Relaxed structures from a DFT study of Ni (Fm-3m)

They can include metastable forms and reference structures, such as a clean host or a free molecule. Learned potentials proposed many of the starting structures, and made any amorphous part.

A crystal (Ni, net moment 0.6 μB), relaxed in rev-vdW-DF2:
1
Lattice="0 1.7485 1.7485 1.7485 0 1.7485 1.7485 1.7485 0" pbc="T T T"
Ni 0 0 0

A crystal (Ni, net moment 0.7 μB), relaxed in r2SCAN+rVV10:
1
Lattice="0 1.7326 1.7326 1.7326 0 1.7326 1.7326 1.7326 0" pbc="T T T"
Ni 0 0 0

A crystal (Ni, net moment 0.6 μB), relaxed in optB88-vdW:
1
Lattice="0 1.7573 1.7573 1.7573 0 1.7573 1.7573 1.7573 0" pbc="T T T"
Ni 0 0 0

A crystal (Ni, net moment 0.7 μB), relaxed in RPBE:
1
Lattice="0 1.7766 1.7766 1.7766 0 1.7766 1.7766 1.7766 0" pbc="T T T"
Ni 0 0 0
